Relaxed structures from a DFT study of these cases:
- tetrakis(dimethylamido)titanium adsorbed on amorphous Al2O3 with 7.2 OH per nm²
- the reaction Ti(NMe2)4 → TiC8H24N4(H)* (in which the surface's O-H bond parts, with what it took from the surface in brackets; Ti(NMe2)4 = tetrakis(dimethylamido)titanium) on amorphous Al2O3 with 7.2 OH per nm²
- the reaction O-H* + Ti(NMe2)4 → O-Ti(NMe2)3* + HNMe2 (Ti(NMe2)4 = tetrakis(dimethylamido)titanium) on amorphous Al2O3 with 7.2 OH per nm²

They can include metastable forms and reference structures, such as a clean host or a free molecule. Learned potentials proposed many of the starting structures, and made any amorphous part.

A slab (Al36H14O61), relaxed in r2SCAN+rVV10 with the first 52 atoms held:
111
Lattice="10.3634 0 0 -0.0736 10.699 0 0 0 32.5" pbc="T T F"
H 0.559 4.656 6
H 9.607 0.713 6.198
H 5.632 10.403 6.731
O 0.467 5.129 6.828
O 9.748 10.666 6.761
H 9.216 6.821 7.071
O 5.081 10.394 7.52
H 5.85 3.325 7.611
H 1.074 0.032 7.696
O 8.667 6.339 7.703
O 9.895 2.857 7.856
O 7.309 9.059 7.923
O 7.394 1.112 8.008
O 5.21 2.731 8.013
O 2.407 3.369 8.13
Al 9.449 4.684 8.081
Al 1.776 5.05 8.104
O 2.843 6.349 8.106
Al 8.641 10.293 8.097
O 1.708 0.529 8.281
Al 1.059 2.227 8.485
Al 5.694 1.061 8.626
O 7.882 4.029 8.639
O 9.609 8.793 8.656
Al 8.473 2.212 8.85
Al 5.698 9.097 8.78
Al 8.071 7.672 8.858
O 3.776 9.044 9.201
Al 3.864 3.176 9.336
O 0.419 4.942 9.326
O 9.387 0.712 9.424
Al 3.141 7.388 9.432
O 4.031 1.361 9.509
O 6.329 7.542 9.528
Al 2.936 10.63 9.5
O 5.972 10.427 9.972
Al 6.879 4.149 10.114
O 0.801 2.328 10.245
O 5.134 4.168 10.174
Al 10.305 8.272 10.16
O 1.593 7.613 10.329
O 9.011 7.104 10.36
O 7.605 2.534 10.503
O 2.728 4.054 10.619
Al 0.226 0.58 10.739
O 4.096 6.629 10.674
Al 0.954 4.024 10.782
O 1.936 10.629 10.955
O 7.274 5.504 11.122
Al 5.875 6.843 11.183
O 9.971 9.604 11.252
Al 4.009 4.947 11.604
Al 5.879 10.12 11.641
Al 8.893 5.927 11.705
O 10.069 4.555 11.956
Al 8.005 1.818 12.092
Al 1.993 7.278 12.081
O 9.725 1.311 12.205
O 6.367 8.453 12.197
O 4.381 10.546 12.5
O 6.869 0.555 12.583
O 2.482 5.654 12.57
O 5.237 5.974 12.619
O 0.285 7.439 12.673
Al 2.548 10.4 12.684
O 4.491 3.603 12.81
Al 10.1 9.141 12.902
O 2.753 8.532 13.066
O 7.601 3.121 13.171
O 2.304 1.441 13.303
O 8.629 5.931 13.513
O 0.893 10.24 13.522
Al 0.377 1.227 13.717
Al 3.507 2.551 13.801
Al 6.013 3.347 13.807
Al 9.71 4.349 13.833
Al 7.075 8.517 13.875
Al 5.365 0.237 14.035
O 8.824 8.619 13.96
Al 2.263 5.398 14.303
Al 5.15 6.155 14.322
O 0.223 2.889 14.355
O 5.062 1.915 14.501
O 0.564 5.526 14.548
Al 9.961 7.05 14.457
O 2.59 3.718 14.811
O 6.503 7.154 14.805
O 6.626 9.997 14.792
H 1.634 3.346 14.865
O 6.042 4.727 14.933
O 3.506 6.556 14.885
Al 2.856 8.347 14.932
O 3.898 9.993 14.909
O 9.444 0.835 14.964
Al 7.663 5.629 15.104
O 1.001 8.051 15.177
O 8.653 4.152 15.351
Al 8.036 10.664 15.688
Al 9.275 2.524 15.791
O 8.866 6.762 15.941
H 3.924 10.047 15.881
H 0.884 8.284 16.106
O 7.639 1.602 16.318
H 8.566 7.605 16.341
O 3.025 8.599 16.695
O 8.4 9.406 16.832
H 7.005 1.887 16.975
O 10.208 2.63 17.237
H 3.133 7.844 17.272
H 0.193 1.86 17.681
H 8.831 9.601 17.663

A slab (Al36C6H31N3O61Ti), relaxed in r2SCAN+rVV10 with the first 52 atoms held:
138
Lattice="10.3634 0 0 -0.0736 10.699 0 0 0 32.5" pbc="T T F"
H 0.559 4.656 6
H 9.607 0.713 6.198
H 5.632 10.403 6.731
O 0.467 5.129 6.828
O 9.748 10.666 6.761
H 9.216 6.821 7.071
O 5.081 10.394 7.52
H 5.85 3.325 7.611
H 1.074 0.032 7.696
O 8.667 6.339 7.703
O 9.895 2.857 7.856
O 7.309 9.059 7.923
O 7.394 1.112 8.008
O 5.21 2.731 8.013
O 2.407 3.369 8.13
Al 9.449 4.684 8.081
Al 1.776 5.05 8.104
O 2.843 6.349 8.106
Al 8.641 10.293 8.097
O 1.708 0.529 8.281
Al 1.059 2.227 8.485
Al 5.694 1.061 8.626
O 7.882 4.029 8.639
O 9.609 8.793 8.656
Al 8.473 2.212 8.85
Al 5.698 9.097 8.78
Al 8.071 7.672 8.858
O 3.776 9.044 9.201
Al 3.864 3.176 9.336
O 0.419 4.942 9.326
O 9.387 0.712 9.424
Al 3.141 7.388 9.432
O 4.031 1.361 9.509
O 6.329 7.542 9.528
Al 2.936 10.63 9.5
O 5.972 10.427 9.972
Al 6.879 4.149 10.114
O 0.801 2.328 10.245
O 5.134 4.168 10.174
Al 10.305 8.272 10.16
O 1.593 7.613 10.329
O 9.011 7.104 10.36
O 7.605 2.534 10.503
O 2.728 4.054 10.619
Al 0.226 0.58 10.739
O 4.096 6.629 10.674
Al 0.954 4.024 10.782
O 1.936 10.629 10.955
O 7.274 5.504 11.122
Al 5.875 6.843 11.183
O 9.971 9.604 11.252
Al 4.009 4.947 11.604
Al 5.893 10.118 11.644
Al 8.887 5.926 11.716
O 10.062 4.551 11.949
Al 8.02 1.821 12.09
Al 1.998 7.282 12.08
O 9.735 1.306 12.208
O 6.368 8.448 12.207
O 4.392 10.548 12.506
O 6.881 0.557 12.598
O 2.481 5.654 12.564
O 5.238 5.974 12.62
O 0.303 7.461 12.683
Al 2.556 10.4 12.68
O 4.51 3.587 12.79
Al 10.109 9.153 12.897
O 2.765 8.538 13.064
O 7.645 3.12 13.191
O 2.318 1.447 13.307
O 8.629 5.956 13.508
O 0.907 10.245 13.525
Al 0.406 1.248 13.705
Al 3.527 2.557 13.802
Al 6.037 3.365 13.787
Al 9.627 4.374 13.844
Al 7.081 8.468 13.885
O 8.819 8.664 13.944
Al 5.373 0.234 14.035
O 0.202 2.91 14.349
Al 2.247 5.4 14.292
Al 5.166 6.141 14.325
Al 9.924 7.031 14.426
O 5.087 1.915 14.506
O 0.551 5.518 14.558
H 1.622 3.353 14.83
O 2.585 3.718 14.796
O 6.627 9.978 14.811
O 6.008 4.699 14.936
O 3.505 6.547 14.876
O 6.465 7.175 14.88
Al 2.86 8.336 14.923
O 3.901 9.987 14.924
O 9.5 0.835 14.971
O 1.005 8.044 15.202
O 8.645 4.143 15.411
Al 7.582 5.602 15.499
Al 8.065 10.668 15.607
Al 9.307 2.524 15.788
O 8.916 6.844 15.918
H 3.915 10.051 15.895
H 1.02 7.935 16.165
O 7.676 1.548 16.334
H 9.651 9.334 16.365
H 6.868 1.888 16.717
O 3.019 8.52 16.715
O 8.755 9.444 16.717
H 5.313 6.89 17.142
O 10.243 2.635 17.242
H 3.381 7.775 17.194
H 6.078 9.557 17.204
H 5.087 5.147 17.396
H 0.169 5.557 17.407
N 7.099 5.807 17.405
Ti 8.348 7.549 17.577
C 5.68 6.023 17.693
H 0.038 1.858 17.776
H 6.982 3.793 18.046
H 8.618 4.452 18.032
C 7.578 4.697 18.241
H 1.47 6.514 18.157
C 0.459 6.104 18.303
C 6.101 9.46 18.293
N 9.883 7.175 18.599
H 5.087 9.163 18.6
N 7.09 8.494 18.699
H 6.298 10.452 18.73
H 5.511 6.2 18.761
H 0.509 5.388 19.133
H 7.468 4.929 19.309
H 0.947 8.402 19.529
C -0.054 7.991 19.72
H 9.625 8.826 19.874
C 6.974 8.159 20.101
H 7.679 7.371 20.377
H 5.963 7.804 20.351
H -0.003 7.403 20.647
H 7.178 9.031 20.742

A slab (Al36C6H31N3O61Ti), relaxed in r2SCAN+rVV10 with the first 52 atoms held:
138
Lattice="10.3634 0 0 -0.0736 10.699 0 0 0 32.5" pbc="T T F"
H 0.559 4.656 6
H 9.607 0.713 6.198
H 5.632 10.403 6.731
O 0.467 5.129 6.828
O 9.748 10.666 6.761
H 9.216 6.821 7.071
O 5.081 10.394 7.52
H 5.85 3.325 7.611
H 1.074 0.032 7.696
O 8.667 6.339 7.703
O 9.895 2.857 7.856
O 7.309 9.059 7.923
O 7.394 1.112 8.008
O 5.21 2.731 8.013
O 2.407 3.369 8.13
Al 9.449 4.684 8.081
Al 1.776 5.05 8.104
O 2.843 6.349 8.106
Al 8.641 10.293 8.097
O 1.708 0.529 8.281
Al 1.059 2.227 8.485
Al 5.694 1.061 8.626
O 7.882 4.029 8.639
O 9.609 8.793 8.656
Al 8.473 2.212 8.85
Al 5.698 9.097 8.78
Al 8.071 7.672 8.858
O 3.776 9.044 9.201
Al 3.864 3.176 9.336
O 0.419 4.942 9.326
O 9.387 0.712 9.424
Al 3.141 7.388 9.432
O 4.031 1.361 9.509
O 6.329 7.542 9.528
Al 2.936 10.63 9.5
O 5.972 10.427 9.972
Al 6.879 4.149 10.114
O 0.801 2.328 10.245
O 5.134 4.168 10.174
Al 10.305 8.272 10.16
O 1.593 7.613 10.329
O 9.011 7.104 10.36
O 7.605 2.534 10.503
O 2.728 4.054 10.619
Al 0.226 0.58 10.739
O 4.096 6.629 10.674
Al 0.954 4.024 10.782
O 1.936 10.629 10.955
O 7.274 5.504 11.122
Al 5.875 6.843 11.183
O 9.971 9.604 11.252
Al 4.009 4.947 11.604
Al 5.924 10.126 11.648
Al 8.881 5.929 11.714
O 10.06 4.561 11.948
Al 8.042 1.828 12.084
Al 1.981 7.291 12.091
O 9.753 1.307 12.208
O 6.39 8.435 12.18
O 4.415 10.54 12.502
O 6.926 0.556 12.591
O 2.466 5.659 12.561
O 5.235 5.975 12.621
O 0.274 7.502 12.725
Al 2.578 10.391 12.674
O 4.524 3.591 12.792
Al 10.091 9.198 12.919
O 2.788 8.522 13.065
O 7.67 3.136 13.181
O 2.341 1.456 13.282
O 8.648 6.003 13.508
O 0.946 10.247 13.493
Al 0.461 1.253 13.689
Al 3.542 2.56 13.799
Al 6.056 3.354 13.787
Al 9.623 4.367 13.841
Al 7.044 8.447 13.864
O 8.76 8.91 14.031
Al 5.341 0.216 14.058
O 0.208 2.911 14.328
Al 2.263 5.385 14.291
Al 5.165 6.116 14.327
O 5.096 1.912 14.502
Al 9.992 7.008 14.457
O 0.568 5.497 14.56
H 1.611 3.346 14.804
O 2.585 3.703 14.795
O 6.553 9.923 14.778
O 6.016 4.683 14.941
O 3.509 6.531 14.88
O 6.477 7.143 14.859
Al 2.872 8.331 14.929
O 3.824 10.039 14.913
O 9.628 0.788 14.971
O 1.024 8.051 15.188
O 8.649 4.138 15.405
Al 8.187 10.475 15.358
Al 7.592 5.61 15.488
Al 9.272 2.464 15.751
O 8.92 6.884 15.885
H 3.84 10.117 15.882
O 7.691 1.417 16.111
H 0.884 8.246 16.124
H 6.833 1.704 16.427
O 3.112 8.549 16.697
O 8.536 9.451 16.815
H 5.397 7.007 17.167
H 3.197 7.762 17.235
O 10.126 2.594 17.26
H 0.124 5.436 17.301
H 5.099 5.27 17.383
N 7.139 5.831 17.396
H 0.264 1.843 17.574
Ti 8.436 7.527 17.596
H 8.465 9.996 17.608
C 5.732 6.113 17.695
H 6.125 9.542 17.701
H 1.53 6.363 17.854
H 6.957 3.814 18.015
H 8.61 4.424 18.027
C 0.531 6 18.138
C 7.575 4.699 18.228
N 10.032 7.112 18.508
H 5.58 6.272 18.768
C 6.209 9.267 18.755
H 0.655 5.31 18.982
N 7.323 8.367 18.971
H 5.253 8.806 19.043
H 7.462 4.928 19.295
H 1.214 8.325 19.257
H 6.311 10.188 19.35
C 0.24 7.92 19.567
H 9.949 8.756 19.815
C 7.335 7.888 20.339
H 8.143 7.172 20.498
H 0.4 7.325 20.477
H 6.389 7.392 20.603
H 7.469 8.717 21.05

A slab (Al36H14O61), relaxed in r2SCAN+rVV10 with the first 52 atoms held:
111
Lattice="10.3634 0 0 -0.0736 10.699 0 0 0 32.5" pbc="T T F"
H 0.559 4.656 6
H 9.607 0.713 6.198
H 5.632 10.403 6.731
O 0.467 5.129 6.828
O 9.748 10.666 6.761
H 9.216 6.821 7.071
O 5.081 10.394 7.52
H 5.85 3.325 7.611
H 1.074 0.032 7.696
O 8.667 6.339 7.703
O 9.895 2.857 7.856
O 7.309 9.059 7.923
O 7.394 1.112 8.008
O 5.21 2.731 8.013
O 2.407 3.369 8.13
Al 9.449 4.684 8.081
Al 1.776 5.05 8.104
O 2.843 6.349 8.106
Al 8.641 10.293 8.097
O 1.708 0.529 8.281
Al 1.059 2.227 8.485
Al 5.694 1.061 8.626
O 7.882 4.029 8.639
O 9.609 8.793 8.656
Al 8.473 2.212 8.85
Al 5.698 9.097 8.78
Al 8.071 7.672 8.858
O 3.776 9.044 9.201
Al 3.864 3.176 9.336
O 0.419 4.942 9.326
O 9.387 0.712 9.424
Al 3.141 7.388 9.432
O 4.031 1.361 9.509
O 6.329 7.542 9.528
Al 2.936 10.63 9.5
O 5.972 10.427 9.972
Al 6.879 4.149 10.114
O 0.801 2.328 10.245
O 5.134 4.168 10.174
Al 10.305 8.272 10.16
O 1.593 7.613 10.329
O 9.011 7.104 10.36
O 7.605 2.534 10.503
O 2.728 4.054 10.619
Al 0.226 0.58 10.739
O 4.096 6.629 10.674
Al 0.954 4.024 10.782
O 1.936 10.629 10.955
O 7.274 5.504 11.122
Al 5.875 6.843 11.183
O 9.971 9.604 11.252
Al 4.009 4.947 11.604
Al 5.879 10.119 11.639
Al 8.894 5.928 11.706
O 10.07 4.556 11.957
Al 8.005 1.818 12.092
Al 1.99 7.277 12.081
O 9.725 1.314 12.202
O 6.37 8.453 12.196
O 4.381 10.547 12.495
O 6.868 0.554 12.584
O 2.481 5.653 12.569
O 5.236 5.974 12.621
O 0.279 7.436 12.67
Al 2.548 10.4 12.685
O 4.487 3.602 12.809
Al 10.101 9.14 12.903
O 2.748 8.532 13.067
O 7.596 3.123 13.167
O 2.304 1.443 13.301
O 8.628 5.931 13.514
O 0.892 10.243 13.522
Al 0.378 1.231 13.713
Al 3.507 2.55 13.803
Al 6.01 3.352 13.801
Al 9.712 4.35 13.834
Al 7.074 8.517 13.876
Al 5.368 0.24 14.028
O 8.823 8.625 13.967
Al 2.264 5.398 14.302
Al 5.145 6.159 14.324
O 0.226 2.892 14.356
O 5.066 1.916 14.501
O 0.565 5.53 14.549
Al 9.958 7.049 14.461
O 2.594 3.719 14.814
O 6.501 7.154 14.805
O 6.625 9.999 14.792
O 9.435 0.84 14.947
H 1.64 3.346 14.876
O 6.037 4.728 14.933
O 3.5 6.56 14.884
Al 2.853 8.351 14.937
O 3.897 10.001 14.9
Al 7.659 5.626 15.101
O 0.989 8.06 15.178
O 8.649 4.147 15.348
Al 8.047 10.654 15.68
Al 9.28 2.521 15.789
O 8.861 6.753 15.942
H 3.92 10.073 15.87
H 0.807 8.42 16.055
H 8.572 7.596 16.347
O 7.663 1.578 16.353
O 3.05 8.621 16.687
O 8.468 9.393 16.805
H 6.974 1.883 16.942
O 10.25 2.622 17.211
H 2.982 7.886 17.295
H 8.617 9.578 17.732
H 0.043 1.871 17.78

A slab (Al36C8H38N4O61Ti), relaxed in r2SCAN+rVV10 with the first 52 atoms held:
148
Lattice="10.3634 0 0 -0.0736 10.699 0 0 0 32.5" pbc="T T F"
H 0.559 4.656 6
H 9.607 0.713 6.199
H 5.632 10.403 6.731
O 0.467 5.129 6.829
O 9.748 10.666 6.761
H 9.216 6.821 7.071
O 5.081 10.394 7.52
H 5.85 3.325 7.611
H 1.074 0.032 7.696
O 8.667 6.339 7.703
O 9.895 2.857 7.856
O 7.309 9.059 7.923
O 7.394 1.112 8.008
O 5.21 2.731 8.013
O 2.407 3.369 8.13
Al 9.449 4.684 8.081
Al 1.776 5.05 8.104
O 2.843 6.349 8.106
Al 8.641 10.293 8.097
O 1.708 0.529 8.281
Al 1.059 2.227 8.485
Al 5.694 1.061 8.626
O 7.882 4.029 8.639
O 9.609 8.793 8.656
Al 8.473 2.212 8.85
Al 5.698 9.097 8.78
Al 8.071 7.672 8.858
O 3.776 9.044 9.201
Al 3.864 3.176 9.336
O 0.419 4.942 9.326
O 9.387 0.712 9.424
Al 3.141 7.388 9.432
O 4.031 1.361 9.509
O 6.329 7.542 9.528
Al 2.936 10.63 9.5
O 5.972 10.427 9.972
Al 6.879 4.149 10.114
O 0.801 2.328 10.245
O 5.134 4.168 10.174
Al 10.305 8.272 10.16
O 1.593 7.613 10.329
O 9.011 7.104 10.36
O 7.605 2.534 10.503
O 2.728 4.054 10.619
Al 0.226 0.58 10.739
O 4.096 6.629 10.674
Al 0.954 4.024 10.781
O 1.936 10.629 10.955
O 7.274 5.504 11.122
Al 5.875 6.843 11.183
O 9.971 9.604 11.252
Al 4.009 4.947 11.604
Al 8.88 5.934 11.692
Al 5.95 10.143 11.663
O 10.063 4.564 11.968
Al 8.069 1.781 12.06
Al 1.967 7.263 12.072
O 9.817 1.374 12.219
O 6.331 8.411 12.179
O 7.25 0.324 12.454
O 4.449 10.593 12.522
O 2.447 5.638 12.559
O 5.242 5.936 12.604
O 0.269 7.476 12.728
Al 2.57 10.38 12.742
O 4.49 3.555 12.788
Al 10.042 9.175 12.898
O 2.736 8.513 13.014
O 7.574 3.016 13.196
O 2.277 1.442 13.326
O 8.624 5.965 13.499
O 0.862 10.215 13.569
Al 0.411 1.214 13.727
Al 3.454 2.597 13.838
Al 5.979 3.284 13.795
Al 9.718 4.415 13.819
Al 7.021 8.541 13.83
O 8.778 8.678 13.998
Al 5.027 0.123 14.236
Al 2.274 5.365 14.305
Al 5.128 6.126 14.294
O 0.286 2.934 14.382
O 4.999 1.878 14.549
Al 9.988 7.101 14.486
O 0.559 5.555 14.57
H 1.224 3.266 14.707
O 2.611 3.751 14.832
O 3.502 6.572 14.825
O 6.472 7.159 14.786
O 6.458 9.991 14.76
O 6.043 4.706 14.908
Al 2.839 8.367 14.882
O 3.556 10.011 14.883
O 9.406 0.926 14.978
Al 7.631 5.662 15.046
O 8.643 4.189 15.302
O 1.048 8.05 15.328
Al 7.929 10.691 15.541
Al 9.07 2.544 15.816
O 8.836 6.787 15.938
O 7.47 1.62 16.19
H 8.499 7.644 16.276
H 0.98 7.992 16.31
H 1.862 1.559 16.447
H 1.117 10.614 16.391
H 6.631 1.931 16.529
H 3.331 10.46 16.595
O 3.337 8.254 16.729
H 4.298 8.345 16.732
O 8.257 9.491 16.77
C 1.692 0.646 17.029
O 9.879 2.635 17.344
H 0.621 5.823 17.288
H 4.001 1.93 17.353
H 2.37 6.099 17.357
H 8.961 9.679 17.393
N 2.976 0.082 17.481
H 10.145 3.515 17.612
H 1.036 0.914 17.851
C 1.438 6.208 17.914
C 3.883 1.09 18.049
H 4.554 6.524 18.038
H 4.858 0.629 18.229
H 6.086 7.377 18.333
H 9.475 7.365 18.327
N 1.207 7.608 18.266
Ti 2.703 8.861 18.548
H 1.494 5.576 18.814
C 5.122 7.084 18.781
H 3.506 1.471 18.995
C 10.295 7.724 18.961
N 4.385 8.246 19.246
H 10.098 8.761 19.239
H 5.348 6.405 19.615
H 1.587 1.172 19.677
H 10.278 7.118 19.879
H 6.108 9.219 19.965
N 2.01 9.857 20.05
C 5.111 8.911 20.312
C 1.582 0.439 20.479
H 4.577 9.799 20.648
H 0.545 0.356 20.839
H 2.255 7.912 20.86
H 5.26 8.245 21.174
C 1.924 8.912 21.158
H 2.175 0.841 21.315
H 0.893 8.825 21.526
H 2.557 9.229 21.999

A slab (Al36C8H38N4O61Ti), relaxed in r2SCAN+rVV10 with the first 52 atoms held:
148
Lattice="10.3634 0 0 -0.0736 10.699 0 0 0 32.5" pbc="T T F"
H 0.559 4.656 6
H 9.607 0.713 6.198
H 5.632 10.403 6.731
O 0.467 5.129 6.828
O 9.748 10.666 6.761
H 9.216 6.821 7.071
O 5.081 10.394 7.52
H 5.85 3.325 7.611
H 1.074 0.032 7.696
O 8.667 6.339 7.703
O 9.895 2.857 7.856
O 7.309 9.059 7.923
O 7.394 1.112 8.008
O 5.21 2.731 8.013
O 2.407 3.369 8.13
Al 9.449 4.684 8.081
Al 1.776 5.05 8.104
O 2.843 6.349 8.106
Al 8.641 10.293 8.097
O 1.708 0.529 8.281
Al 1.059 2.227 8.485
Al 5.694 1.061 8.626
O 7.882 4.029 8.639
O 9.609 8.793 8.656
Al 8.473 2.212 8.85
Al 5.698 9.097 8.78
Al 8.071 7.672 8.858
O 3.776 9.044 9.201
Al 3.864 3.176 9.336
O 0.419 4.942 9.326
O 9.387 0.712 9.424
Al 3.141 7.388 9.432
O 4.031 1.361 9.509
O 6.329 7.542 9.528
Al 2.936 10.63 9.5
O 5.972 10.427 9.972
Al 6.879 4.149 10.114
O 0.801 2.328 10.245
O 5.134 4.168 10.174
Al 10.305 8.272 10.16
O 1.593 7.613 10.329
O 9.011 7.104 10.36
O 7.605 2.534 10.503
O 2.728 4.054 10.619
Al 0.226 0.58 10.739
O 4.096 6.629 10.674
Al 0.954 4.024 10.781
O 1.936 10.629 10.955
O 7.274 5.504 11.122
Al 5.875 6.843 11.183
O 9.971 9.604 11.252
Al 4.009 4.947 11.604
Al 8.892 5.942 11.698
Al 5.945 10.141 11.666
O 10.067 4.561 11.972
Al 8.068 1.781 12.058
Al 1.955 7.258 12.078
O 9.818 1.382 12.208
O 6.33 8.41 12.175
O 7.245 0.327 12.449
O 2.458 5.64 12.57
O 5.225 5.941 12.616
O 4.44 10.562 12.551
O 0.223 7.427 12.663
Al 2.56 10.361 12.721
O 4.491 3.542 12.781
Al 10.048 9.14 12.888
O 2.716 8.506 13.041
O 7.571 3.017 13.193
O 2.29 1.416 13.339
O 8.618 5.939 13.511
O 0.851 10.211 13.552
Al 0.416 1.213 13.708
Al 3.463 2.582 13.838
Al 5.977 3.277 13.789
Al 9.722 4.408 13.823
Al 7.015 8.529 13.828
O 8.774 8.658 13.988
Al 5.025 0.095 14.265
Al 2.274 5.355 14.308
Al 5.111 6.134 14.311
O 0.303 2.933 14.363
O 5.006 1.86 14.547
Al 9.932 7.071 14.474
O 0.566 5.57 14.576
H 1.237 3.256 14.703
O 2.624 3.745 14.826
O 6.474 7.144 14.768
O 6.48 9.987 14.762
O 9.425 0.915 14.943
O 6.025 4.696 14.911
O 3.473 6.582 14.884
Al 2.811 8.369 14.952
O 3.595 9.962 14.975
Al 7.617 5.631 15.06
O 0.927 8.122 15.206
O 8.65 4.158 15.309
Al 7.96 10.684 15.526
H 0.576 8.938 15.585
Al 9.12 2.519 15.812
O 8.814 6.744 15.945
O 7.525 1.595 16.229
H 8.516 7.59 16.334
H 6.667 1.922 16.5
H 3.521 10.449 16.63
O 8.403 9.489 16.721
O 2.969 8.242 16.848
H 2.155 1.624 16.908
H 2.859 7.301 17.032
H 5.624 8.296 17.105
H 1.359 0.08 17.242
H 4.557 1.831 17.214
O 10.036 2.512 17.277
H 5.743 6.57 17.469
H 8.825 9.79 17.527
N 3.442 0.077 17.605
C 2.138 0.764 17.584
H 10.29 3.36 17.639
H 0.609 8.421 17.715
C 4.519 1.012 17.945
C 5.785 7.58 17.913
H 5.477 0.485 17.958
H 6.806 7.733 18.29
H 1.871 1.121 18.578
H 0.127 7.063 18.724
C 0.476 8.106 18.748
Ti 3.346 8.931 18.783
H 4.349 1.431 18.935
N 4.806 7.724 18.964
H 10.029 8.703 19.2
N 1.703 8.25 19.503
H 5.019 5.784 19.757
C 5.053 6.837 20.074
H 5.855 9.529 20.415
N 3.802 9.951 20.385
H 6.048 7.011 20.512
H 1.839 10.631 20.694
H 5.526 0.505 20.842
H 3.159 1.173 20.946
H 1.293 6.732 20.914
H 4.308 6.98 20.856
C 1.518 7.807 20.868
C 5.126 10.154 20.93
C 2.923 0.102 21.067
H 0.677 8.333 21.344
H 2.412 8.001 21.459
H 5.154 9.91 22.004
H 2.85 10.606 22.151
